Relaxed structures from a DFT study of an O vacancy near the interface of amorphous Al2O3 on amorphous InGa3Zn2O8

They can include metastable forms and reference structures, such as a clean host or a free molecule. Learned potentials proposed many of the starting structures, and made any amorphous part.

A reaction's end (Al52Ga30H2In10O157Zn20, charge +2), relaxed in r2SCAN:
271
Lattice="11 0 0 0 11 0 0 0 25.3497" pbc="T T T"
O 7.723 9.543 0.075
O 0.291 9.979 0.131
Ga 8.347 3.874 0.244
Zn 7.042 0.349 0.425
In 2.507 3.921 0.461
Ga 9.501 9.422 0.52
Zn 3.59 0.678 0.665
Ga 5.565 5.38 0.972
O 3.702 5.545 1.083
Ga 3.09 7.309 1.082
O 5.997 7.344 1.136
O 5.761 3.25 1.221
O 8.879 5.507 1.189
O 1.257 7.738 1.215
In 10.877 6.128 1.28
O 9.027 2.845 1.623
O 3.208 10.053 1.626
O 0.312 0.893 1.749
O 2.96 2.273 1.675
Zn 10.969 2.801 1.72
Zn 1.334 9.892 1.858
O 6.315 0.421 2.18
O 9.098 10.245 2.152
O 0.801 4.429 2.321
Ga 6.084 2.165 2.624
H 9.877 7.573 2.592
O 3.751 7.724 2.753
O 5.996 5.551 2.86
Zn 8.035 5.924 2.871
Ga 10.265 0.254 3.215
Ga 5.589 7.453 3.206
Ga 3.765 9.735 3.346
In 7.358 10.028 3.34
Zn 8.885 3.457 3.417
Ga 2.867 1.966 3.465
O 7.552 7.783 3.561
O 0.394 9.731 3.609
O 5.491 9.356 3.843
O 4.668 2.521 3.866
O 0.969 6.632 3.91
Ga 10.69 7.952 3.932
O 7.305 2.406 3.972
Zn 4.817 4.563 3.966
O 2.911 0.261 4.075
Ga 1.275 4.725 4.099
O 10.007 1.808 4.26
O 8.752 5.049 4.43
Zn 2.793 7.045 4.41
H 7.767 7.685 4.505
O 1.75 2.855 4.572
O 3.115 5.115 4.707
O 8.716 10.622 4.843
O 2.969 8.873 5.021
O 5.097 7.17 5.126
Zn 1.628 10.311 5.127
Ga 8.29 1.428 5.241
Ga 5.493 2.361 5.573
O 9.934 7.9 5.58
O 5.928 4.17 5.664
O 0.532 4.609 5.841
Zn 10.715 2.822 5.916
O 6.61 0.968 6.017
Ga 4.511 8.669 6.08
In 7.822 4.835 6.365
Zn 4.83 5.773 6.388
O 8.778 2.716 6.536
In 2.451 3.789 6.552
Zn 10.753 6.269 6.572
O 0.516 10.219 6.64
O 4.049 2.361 6.732
In 9.172 9.523 6.697
O 4.556 10.33 6.908
O 7.126 9.088 7.151
O 1.406 7.002 7.353
Ga 6.311 10.71 7.409
O 0.98 2.374 7.463
O 9.26 5.633 7.531
O 6.316 6.017 7.622
O 3.669 5.034 7.748
Ga 0.878 8.662 7.738
Zn 1.465 0.48 7.811
O 4.178 7.995 7.864
O 8.886 0.166 8.111
O 10.152 8.705 8.427
Ga 4.473 1.904 8.458
In 8.082 2.143 8.537
O 6.158 1.142 8.642
Zn 2.875 6.623 8.711
Ga 3.857 9.779 8.688
In 6.214 7.786 8.787
O 1.999 9.578 8.818
O 3.214 0.684 8.89
O 7.164 3.978 8.907
Ga 5.467 4.808 8.924
Ga 0.403 2.717 9.232
Zn 8.828 5.09 9.315
O 5.561 9.724 9.521
O 9.679 3.19 9.562
O 0.275 0.851 9.722
O 4.553 3.27 9.673
O 1.647 3.95 9.807
Ga 9.612 10.921 9.833
Ga 9.544 7.867 9.926
O 4.907 6.264 9.968
O 7.817 7.284 9.974
Zn 1.95 0.064 10.385
O 10.084 6.199 10.429
Zn 6.316 0.235 10.557
O 8.222 1.004 10.566
O 2.092 6.932 10.569
Ga 3.117 3.346 10.817
O 9.835 9.45 10.973
In 0.788 5.379 11.212
O 3.061 9.776 11.241
O 2.468 1.752 11.487
In 9.184 2.595 11.704
Zn 7.893 6.319 11.756
Ga 4.494 6.353 11.771
Ga 2.222 8.285 11.855
O 5.331 1.021 12.027
O 3.543 4.682 12.031
O 0.033 3.527 12.072
O 8.201 4.45 12.115
O 6.122 6.92 12.406
Zn 3.703 0.139 12.505
O 10.305 1.043 12.801
Ga 1.079 1.564 12.762
Ga 9.891 9.121 12.845
O 3.52 7.476 12.938
O 8.539 7.852 12.965
O 0.669 8.349 12.973
O 0.691 5.66 13.303
O 1.986 0.048 13.441
Ga 6.193 1.874 13.379
Ga 6.778 8.261 13.536
O 8.041 2.117 13.611
O 5.992 3.685 13.646
Zn 4.108 4.136 13.764
Al 7.832 4.105 13.816
O 6.592 10.058 13.755
Al 0.176 4.079 13.856
O 1.386 2.788 14.039
Al 0.74 7.093 14.27
O 9.729 10.036 14.435
Ga 9.463 0.95 14.577
O 9.545 4.045 14.583
O 7.512 5.625 14.78
Al 3.775 7.528 14.778
O 4.224 5.729 14.99
O 5.531 1.382 15.093
O 5.785 7.642 15.075
O 3.409 9.331 15.059
Al 2.034 10.493 15.093
O 2.131 6.856 15.268
O 10.369 7.307 15.324
Al 6.502 10.869 15.291
O 3.323 3.459 15.509
Al 5.893 5.817 15.61
Al 8.806 6.514 15.701
Al 1.523 2.532 15.81
Al 2.566 5.171 15.847
O 8.089 0.398 15.905
O 10.568 1.929 15.884
O 0.857 4.324 15.86
Al 9.983 9.017 15.947
O 2.335 0.962 16.021
O 0.726 9.678 16.014
Al 4.836 2.725 16.143
O 8.294 8.231 16.069
Al 9.856 3.596 16.373
O 5.861 4.155 16.465
O 5.779 9.844 16.504
Al 6.62 8.244 16.716
Al 4.111 9.394 16.7
O 9.046 5.221 16.932
O 8.16 2.913 16.959
O 4.13 7.689 17.021
O 6.725 6.406 17.177
Al 7.37 4.464 17.36
Al 8.054 1.249 17.46
O 4.394 1.982 17.642
O 2.66 5.344 17.598
Al 1.223 9.66 17.74
O 2.985 10.226 17.656
O 1.637 2.597 17.753
Al 2.774 1.057 17.887
Al 2.954 7.019 18.141
O 10.263 9.153 18.074
O 10.416 3.51 18.192
O 1.487 7.999 18.228
O 6.62 0.682 18.33
Al 1.286 4.373 18.324
O 6.933 8.598 18.441
O 9.443 0.844 18.483
Al 0.012 1.833 18.511
O 0.994 0.241 18.568
O 0.217 5.768 18.606
Al 9.551 5.104 18.938
Al 7.334 6.895 18.912
Al 10.839 7.482 18.929
O 7.579 4.833 19.091
O 9.081 6.913 19.069
Al 5.213 1.634 19.198
Al 6.466 10.129 19.334
Al 9.521 10.265 19.325
O 3.478 0.999 19.654
O 4.847 9.402 19.717
O 3.542 6.859 19.788
O 5.985 3.013 20.145
O 1.993 4.278 20.058
O 6.07 6.537 20.125
O 0.557 1.927 20.236
O 8.021 10.088 20.235
Al 1.07 0.178 20.454
Al 6.242 4.79 20.528
O 5.798 0.55 20.627
O 2.214 9.78 20.622
O 9.841 4.761 20.682
O 0.254 7.555 20.66
Al 4.987 7.889 20.694
O 10.521 10.348 20.747
Al 3.874 10.557 20.652
Al 3.008 5.552 20.821
Al 1.372 3.079 21.222
Al 6.616 1.918 21.474
O 4.455 4.756 21.5
Al 0.098 5.889 21.506
Al 1.8 8.17 21.522
O 6.276 8.63 21.785
O 1.842 6.274 21.921
Al 7.66 9.623 21.905
O 8.3 2.417 21.972
O 3.657 8.136 21.963
O 7.245 4.959 22.07
O 2.758 2.489 22.221
Al 8.94 4.266 22.156
O 1.064 0.427 22.277
O 0.473 3.997 22.396
O 3.981 10.968 22.47
Al 10.695 10.205 22.553
Al 4.174 3.448 22.662
O 9.162 9.118 22.726
O 9.881 6.086 22.791
O 7.168 0.147 22.885
O 5.673 2.531 22.853
Al 2.549 0.874 23.007
O 0.844 8.821 23.024
Al 8.494 1.434 23.458
Al 6.643 5.828 23.497
Al 9.29 7.521 23.519
Al 5.429 10.81 23.484
Al 4.195 7.974 23.595
O 9.984 0.528 23.885
O 5.148 6.569 23.906
O 9.313 3.828 23.96
Al 0.08 4.026 24.071
O 7.654 7.171 24.053
O 5.317 9.22 24.276
O 4.061 3.527 24.428
O 2.174 0.653 24.674
O 2.827 8.015 24.712
O 7.549 2.048 24.845
Al 5.73 2.719 24.762
Al 1.029 8.406 24.765
O 5.219 0.9 24.905
O 6.685 4.64 24.87
O 0.942 5.226 25.029
O 10.184 7.815 25.048
O 0.554 2.653 25.101
Al 6.575 8.204 25.052
Al 0.452 0.83 25.158

A reaction's end (Al52Ga30H2In10O157Zn20, charge +2), relaxed in r2SCAN:
271
Lattice="11 0 0 0 11 0 0 0 25.3497" pbc="T T T"
O 7.725 9.527 0.1
O 0.38 9.982 0.169
Ga 8.389 3.967 0.253
In 2.535 3.883 0.427
Zn 7.04 0.332 0.468
Ga 9.536 9.517 0.469
Zn 3.623 0.661 0.664
O 5.609 7.265 0.789
Ga 5.528 5.293 0.957
Ga 3.427 7.353 0.996
O 3.676 5.483 1.14
O 5.773 3.204 1.207
O 9.014 5.579 1.236
O 1.41 7.741 1.192
In 0.048 6.125 1.274
O 9.009 2.896 1.616
O 2.993 2.255 1.665
Zn 10.942 2.822 1.687
O 3.278 10.051 1.659
O 0.355 0.936 1.757
Zn 1.409 9.754 1.872
O 9.11 10.335 2.121
O 6.263 0.348 2.222
O 0.846 4.397 2.311
Ga 6.072 2.121 2.622
H 9.942 7.899 2.602
O 6.017 5.569 2.806
O 3.896 7.773 2.766
Zn 8.037 6.009 2.877
H 9.208 7.936 2.853
O 7.444 7.891 3.126
Ga 10.289 0.306 3.179
Zn 8.851 3.484 3.413
Ga 5.661 7.432 3.366
Ga 3.837 9.769 3.381
In 7.356 9.969 3.383
Ga 2.877 1.989 3.452
O 0.445 9.786 3.631
O 0.902 6.674 3.726
O 4.671 2.553 3.857
Zn 4.822 4.592 3.94
O 7.303 2.389 3.956
O 2.977 0.297 4.095
Ga 1.278 4.702 4.077
O 5.465 9.457 4.195
O 9.995 1.823 4.266
Zn 2.825 7.04 4.287
Ga 10.994 8.113 4.298
O 8.741 5.085 4.408
O 1.762 2.853 4.587
O 3.082 5.148 4.628
O 8.719 10.61 4.876
O 2.919 8.842 5
Ga 8.282 1.423 5.242
O 5.103 7.116 5.157
Zn 1.741 10.429 5.201
Ga 5.487 2.383 5.567
O 5.912 4.197 5.639
O 0.521 4.645 5.803
O 10.045 7.924 5.766
Zn 10.671 2.859 5.931
O 6.602 0.998 6.038
Ga 4.572 8.734 5.986
In 7.804 4.887 6.313
Zn 4.806 5.775 6.449
O 8.739 2.75 6.527
In 2.431 3.79 6.551
O 0.567 10.251 6.648
O 4.042 2.383 6.726
Zn 10.772 6.203 6.75
In 9.099 9.548 6.742
O 4.5 10.368 6.903
O 7.073 9.113 7.172
O 1.384 7.022 7.419
Ga 6.255 10.74 7.417
O 0.942 2.421 7.464
O 9.218 5.595 7.563
O 3.611 5.041 7.746
O 6.317 5.972 7.661
Zn 1.438 0.526 7.836
O 4.203 8 7.801
Ga 0.851 8.695 7.763
O 8.877 0.207 8.108
Ga 4.438 1.915 8.457
In 8.059 2.171 8.543
O 10.129 8.786 8.472
Ga 3.834 9.765 8.644
O 6.128 1.169 8.652
Zn 2.889 6.651 8.729
In 6.187 7.79 8.786
O 3.17 0.696 8.873
O 2 9.537 8.873
Ga 5.482 4.801 8.991
O 7.15 3.97 9.078
Ga 0.39 2.733 9.253
Zn 8.787 5.099 9.369
O 5.528 9.742 9.504
O 9.667 3.193 9.571
O 0.277 0.852 9.708
O 4.514 3.28 9.671
O 1.632 3.965 9.817
Ga 9.604 10.93 9.831
O 4.872 6.281 9.966
O 7.801 7.292 9.973
Ga 9.524 7.894 9.955
Zn 1.956 0.055 10.394
O 10.101 6.225 10.396
Zn 6.292 0.248 10.555
O 8.208 1.007 10.565
O 2.125 6.931 10.61
Ga 3.093 3.353 10.833
O 9.813 9.471 10.997
In 0.78 5.398 11.221
O 3.061 9.787 11.28
O 2.451 1.752 11.488
In 9.171 2.6 11.705
Zn 7.851 6.33 11.77
Ga 4.444 6.377 11.775
Ga 2.213 8.303 11.884
O 5.318 1.035 12.032
O 3.534 4.686 12.04
O 0.021 3.539 12.068
O 8.211 4.473 12.12
O 6.086 6.944 12.392
Zn 3.702 0.144 12.533
O 10.298 1.05 12.802
Ga 1.073 1.559 12.771
Ga 9.874 9.126 12.862
O 3.5 7.486 12.973
O 8.516 7.861 12.965
O 0.651 8.351 12.983
O 0.687 5.664 13.311
Ga 6.19 1.882 13.381
O 1.978 0.053 13.457
Ga 6.753 8.273 13.534
O 8.037 2.125 13.606
O 5.995 3.695 13.64
Zn 4.115 4.144 13.769
Al 7.834 4.112 13.818
O 6.578 10.07 13.754
Al 0.169 4.079 13.851
O 1.382 2.794 14.038
Al 0.736 7.095 14.28
O 9.728 10.043 14.447
Ga 9.46 0.956 14.581
O 9.543 4.039 14.582
O 7.513 5.633 14.774
Al 3.77 7.534 14.813
O 4.222 5.731 14.998
O 5.528 1.388 15.094
O 5.788 7.644 15.078
O 3.411 9.342 15.07
Al 2.035 10.498 15.107
O 2.123 6.854 15.283
O 10.363 7.312 15.328
Al 6.497 10.875 15.294
O 3.323 3.458 15.508
Al 5.895 5.818 15.609
Al 8.801 6.522 15.707
Al 1.521 2.531 15.81
Al 2.563 5.166 15.846
O 8.086 0.404 15.901
O 10.572 1.928 15.884
O 0.853 4.32 15.867
O 2.342 0.969 16.027
Al 9.985 9.021 15.958
O 0.727 9.681 16.022
Al 4.834 2.727 16.15
O 8.296 8.24 16.077
Al 9.861 3.598 16.372
O 5.867 4.154 16.46
O 5.781 9.843 16.505
Al 6.624 8.246 16.72
Al 4.114 9.403 16.713
O 9.05 5.22 16.924
O 8.166 2.91 16.953
O 4.117 7.689 16.999
O 6.732 6.404 17.171
Al 7.378 4.46 17.353
Al 8.053 1.247 17.461
O 2.66 5.336 17.594
O 4.403 1.984 17.651
Al 1.225 9.663 17.75
O 2.98 10.232 17.661
O 1.637 2.595 17.755
Al 2.781 1.064 17.896
Al 2.949 7.012 18.127
O 10.268 9.155 18.075
O 10.418 3.512 18.194
O 1.49 8 18.231
O 6.625 0.664 18.324
Al 1.28 4.372 18.316
O 6.929 8.584 18.447
O 9.447 0.85 18.481
Al 0.015 1.836 18.511
O 0.986 0.243 18.575
O 0.218 5.771 18.598
Al 9.554 5.106 18.939
Al 7.34 6.883 18.911
Al 10.841 7.481 18.929
O 7.598 4.826 19.079
O 9.085 6.915 19.066
Al 5.231 1.613 19.201
Al 6.47 10.115 19.347
Al 9.536 10.272 19.322
O 3.493 0.993 19.659
O 4.831 9.397 19.671
O 3.561 6.839 19.759
O 1.982 4.271 20.045
O 6.055 2.972 20.13
O 6.077 6.506 20.113
O 0.553 1.928 20.24
O 8.041 10.086 20.22
Al 1.056 0.187 20.463
Al 6.255 4.759 20.515
O 5.821 0.52 20.625
Al 4.995 7.874 20.642
O 2.188 9.79 20.604
Al 3.859 10.526 20.64
O 9.847 4.777 20.687
O 0.259 7.558 20.661
Al 3.028 5.528 20.789
O 10.516 10.348 20.762
Al 1.38 3.079 21.217
O 4.465 4.67 21.4
Al 6.662 1.881 21.465
Al 0.109 5.898 21.512
Al 1.809 8.171 21.504
O 6.3 8.628 21.698
O 1.87 6.266 21.895
O 3.656 8.194 21.887
Al 7.687 9.598 21.881
O 8.35 2.373 21.995
Al 8.969 4.212 22.147
O 7.283 4.909 22.05
O 2.761 2.497 22.229
O 1.057 0.43 22.294
O 0.455 3.979 22.383
O 3.982 10.973 22.449
Al 4.209 3.435 22.64
Al 10.713 10.179 22.563
O 9.175 9.096 22.738
O 5.703 2.499 22.838
O 9.935 6.1 22.828
O 7.193 0.119 22.867
Al 2.559 0.876 22.998
O 0.877 8.815 23.031
Al 5.443 10.797 23.441
Al 8.502 1.375 23.483
Al 6.659 5.8 23.452
O 5.084 6.423 23.542
Al 4.243 7.917 23.486
Al 9.31 7.511 23.565
O 9.985 0.458 23.954
O 9.325 3.849 23.974
Al 0.093 4.03 24.061
O 7.646 7.155 24.056
O 5.36 9.18 24.164
O 4.113 3.51 24.414
O 2.217 0.668 24.674
Al 5.769 2.668 24.745
O 2.916 8.004 24.657
Al 1.116 8.402 24.768
O 5.242 0.854 24.891
O 7.564 2.006 24.854
O 6.721 4.653 24.88
O 1 5.209 24.995
Al 6.585 8.223 25.024
O 0.567 2.65 25.087
O 10.219 7.857 25.082
Al 0.509 0.825 25.192

A reaction's end (Al52Ga30H2In10O157Zn20, charge +2), relaxed in r2SCAN:
271
Lattice="11 0 0 0 11 0 0 0 25.3497" pbc="T T T"
O 7.734 9.461 0.117
Ga 8.33 3.843 0.232
O 0.349 9.929 0.247
In 2.517 3.864 0.416
Zn 7.047 0.276 0.456
Ga 9.521 9.411 0.595
Zn 3.632 0.638 0.653
O 5.634 7.21 0.87
Ga 5.527 5.224 0.96
In 10.851 6.063 1.07
Ga 3.343 7.296 1.062
O 5.762 3.148 1.204
O 3.673 5.439 1.158
O 8.863 5.5 1.163
O 1.367 7.556 1.255
O 9.022 2.843 1.621
O 2.96 2.237 1.661
Zn 10.958 2.811 1.727
O 3.288 10.018 1.654
O 0.316 0.908 1.785
Zn 1.424 10.14 1.966
O 6.262 0.322 2.195
O 9.066 10.318 2.158
O 0.76 4.48 2.309
Ga 6.064 2.076 2.63
H 9.833 7.582 2.669
O 6.034 5.47 2.8
H 1.354 7.094 2.837
O 3.855 7.76 2.814
Zn 8.13 6.146 2.872
O 7.341 7.903 3.121
Ga 5.623 7.301 3.223
Ga 10.21 0.296 3.254
Zn 8.796 3.515 3.377
Ga 3.825 9.748 3.409
In 7.32 9.948 3.406
Ga 2.872 1.963 3.457
O 0.364 9.784 3.631
O 1.109 6.851 3.777
O 4.668 2.487 3.881
O 2.786 0.244 3.989
O 7.288 2.376 3.965
Zn 4.851 4.534 3.965
Ga 1.35 4.698 4.031
Ga 10.616 8.068 3.961
O 9.989 1.868 4.272
O 5.445 9.67 4.285
O 8.748 5.111 4.375
O 1.773 2.883 4.559
O 3.121 5.148 4.644
Zn 2.974 7.082 4.625
O 8.736 10.645 4.855
O 5.141 7.171 5.104
O 3.026 8.918 5.098
Zn 1.632 10.285 5.163
Ga 8.299 1.459 5.266
Ga 5.508 2.367 5.596
O 5.93 4.189 5.654
O 0.554 4.725 5.728
O 10.078 7.939 5.66
Zn 10.687 2.943 5.891
Ga 4.779 8.872 5.97
O 6.671 1.057 6.146
In 7.834 4.913 6.289
Zn 4.876 5.849 6.436
O 8.778 2.792 6.542
In 2.457 3.85 6.545
O 4.032 2.404 6.717
Zn 10.787 6.285 6.671
In 9.105 9.505 6.691
O 0.536 10.291 6.686
O 4.601 10.463 6.964
O 7.045 9.087 7.08
O 0.95 2.49 7.43
O 1.43 7.057 7.363
O 9.268 5.614 7.527
Ga 6.372 10.763 7.546
O 3.659 5.098 7.718
O 6.367 5.982 7.651
Ga 0.879 8.723 7.745
Zn 1.463 0.593 7.764
O 4.281 8.038 7.767
O 8.716 0.142 8.112
Ga 4.426 1.919 8.443
O 10.137 8.764 8.429
In 8.046 2.214 8.538
Ga 3.873 9.788 8.606
O 6.123 1.235 8.723
Zn 2.921 6.711 8.704
In 6.212 7.797 8.779
O 3.137 0.718 8.852
O 2.055 9.493 8.877
Ga 5.477 4.815 8.972
O 7.155 4.008 9.111
Ga 0.383 2.748 9.225
Zn 8.803 5.133 9.331
O 5.598 9.784 9.478
O 0.248 0.849 9.635
O 9.666 3.21 9.558
O 4.489 3.302 9.645
O 1.628 3.969 9.806
Ga 9.572 10.94 9.806
O 4.88 6.302 9.947
Ga 9.547 7.899 9.934
O 7.824 7.292 9.958
Zn 1.927 0.032 10.344
O 10.125 6.234 10.38
Zn 6.296 0.294 10.587
O 8.216 1.033 10.566
O 2.157 6.933 10.608
Ga 3.084 3.347 10.823
O 9.82 9.48 10.97
In 0.798 5.403 11.214
O 3.05 9.806 11.281
O 2.427 1.743 11.468
In 9.168 2.621 11.698
Zn 7.842 6.335 11.756
Ga 4.426 6.382 11.754
Ga 2.215 8.315 11.879
O 5.299 1.063 12.047
O 3.526 4.683 12.03
O 0.021 3.544 12.061
O 8.212 4.486 12.13
O 6.073 6.948 12.377
Zn 3.674 0.173 12.521
O 10.284 1.058 12.795
Ga 1.06 1.562 12.765
Ga 9.866 9.131 12.843
O 8.503 7.873 12.945
O 3.493 7.487 12.969
O 0.643 8.35 12.97
O 0.687 5.663 13.307
Ga 6.181 1.897 13.396
O 1.96 0.058 13.46
Ga 6.739 8.273 13.524
O 8.029 2.133 13.609
O 5.988 3.709 13.65
Al 0.16 4.08 13.842
Al 7.83 4.118 13.821
Zn 4.104 4.152 13.765
O 6.565 10.07 13.75
O 1.369 2.794 14.038
Al 0.728 7.096 14.272
O 9.719 10.042 14.433
Ga 9.448 0.957 14.574
O 9.54 4.043 14.586
O 7.507 5.634 14.781
Al 3.758 7.529 14.805
O 4.21 5.729 15.002
O 5.52 1.39 15.102
O 5.777 7.641 15.074
O 3.394 9.333 15.072
Al 2.021 10.493 15.106
O 2.111 6.852 15.282
O 10.351 7.308 15.317
Al 6.484 10.871 15.292
O 3.311 3.457 15.508
Al 5.885 5.815 15.61
Al 8.793 6.518 15.714
Al 1.511 2.526 15.811
O 8.075 0.398 15.898
O 10.561 1.921 15.883
O 0.845 4.314 15.883
Al 2.551 5.165 15.852
Al 9.972 9.018 15.942
O 2.33 0.961 16.029
O 0.711 9.673 16.022
O 8.287 8.238 16.078
Al 4.819 2.725 16.154
Al 9.857 3.593 16.374
O 5.854 4.151 16.465
O 5.768 9.839 16.502
Al 6.612 8.242 16.718
Al 4.1 9.394 16.711
O 9.042 5.215 16.931
O 8.156 2.903 16.957
O 4.112 7.683 17.012
O 6.723 6.401 17.172
Al 7.367 4.453 17.354
Al 8.042 1.238 17.461
O 2.65 5.332 17.601
O 4.386 1.976 17.652
Al 1.21 9.647 17.75
O 2.968 10.22 17.663
O 1.624 2.581 17.759
Al 2.765 1.05 17.896
Al 2.944 7.006 18.141
O 10.261 9.142 18.087
O 10.407 3.501 18.198
O 1.481 7.988 18.242
O 6.613 0.655 18.328
Al 1.268 4.361 18.315
O 6.914 8.58 18.447
O 9.432 0.834 18.484
Al 0.002 1.82 18.512
O 0.976 0.224 18.578
O 0.208 5.761 18.616
Al 9.54 5.099 18.94
Al 7.324 6.879 18.914
Al 10.831 7.474 18.944
O 7.577 4.822 19.081
O 9.071 6.907 19.073
Al 5.215 1.603 19.199
Al 9.52 10.255 19.329
Al 6.455 10.106 19.351
O 3.48 0.977 19.661
O 4.822 9.379 19.698
O 3.545 6.828 19.78
O 1.978 4.247 20.044
O 6.028 2.967 20.126
O 6.068 6.506 20.129
O 0.539 1.9 20.24
O 8.024 10.063 20.228
Al 1.043 0.159 20.467
Al 6.24 4.753 20.514
O 5.808 0.512 20.629
O 2.181 9.763 20.622
Al 3.846 10.517 20.647
O 9.823 4.767 20.686
O 0.242 7.548 20.682
Al 4.975 7.861 20.677
Al 3.007 5.511 20.799
O 10.501 10.324 20.77
Al 1.376 3.047 21.207
O 4.449 4.663 21.419
Al 6.64 1.879 21.457
Al 0.084 5.879 21.516
Al 1.794 8.147 21.537
O 6.27 8.625 21.742
O 1.843 6.234 21.906
O 3.635 8.15 21.935
Al 7.676 9.575 21.891
O 8.329 2.343 21.981
O 7.263 4.888 22.049
Al 8.95 4.188 22.142
O 2.747 2.462 22.232
O 1.05 0.4 22.296
O 0.422 3.923 22.363
O 3.973 10.939 22.461
Al 4.189 3.408 22.639
Al 10.704 10.148 22.572
O 9.164 9.062 22.736
O 5.689 2.483 22.834
O 9.909 6.067 22.836
O 7.189 0.081 22.888
Al 2.546 0.84 23.013
O 0.868 8.794 23.082
Al 5.439 10.737 23.444
Al 8.496 1.345 23.468
Al 6.63 5.759 23.46
Al 4.211 7.888 23.542
O 5.064 6.401 23.614
Al 9.279 7.484 23.558
O 9.988 0.439 23.936
O 9.304 3.788 23.96
Al 0.072 3.931 24.037
O 7.625 7.108 24.066
O 5.343 9.138 24.216
O 4.081 3.463 24.413
O 2.181 0.611 24.688
Al 5.749 2.637 24.734
O 2.889 7.986 24.725
O 6.669 4.569 24.846
Al 1.107 8.393 24.841
O 5.239 0.821 24.877
O 7.561 1.973 24.852
O 0.978 5.132 24.937
O 0.536 2.595 25.107
O 10.202 7.801 25.089
Al 6.572 8.166 25.061
Al 0.455 0.78 25.176
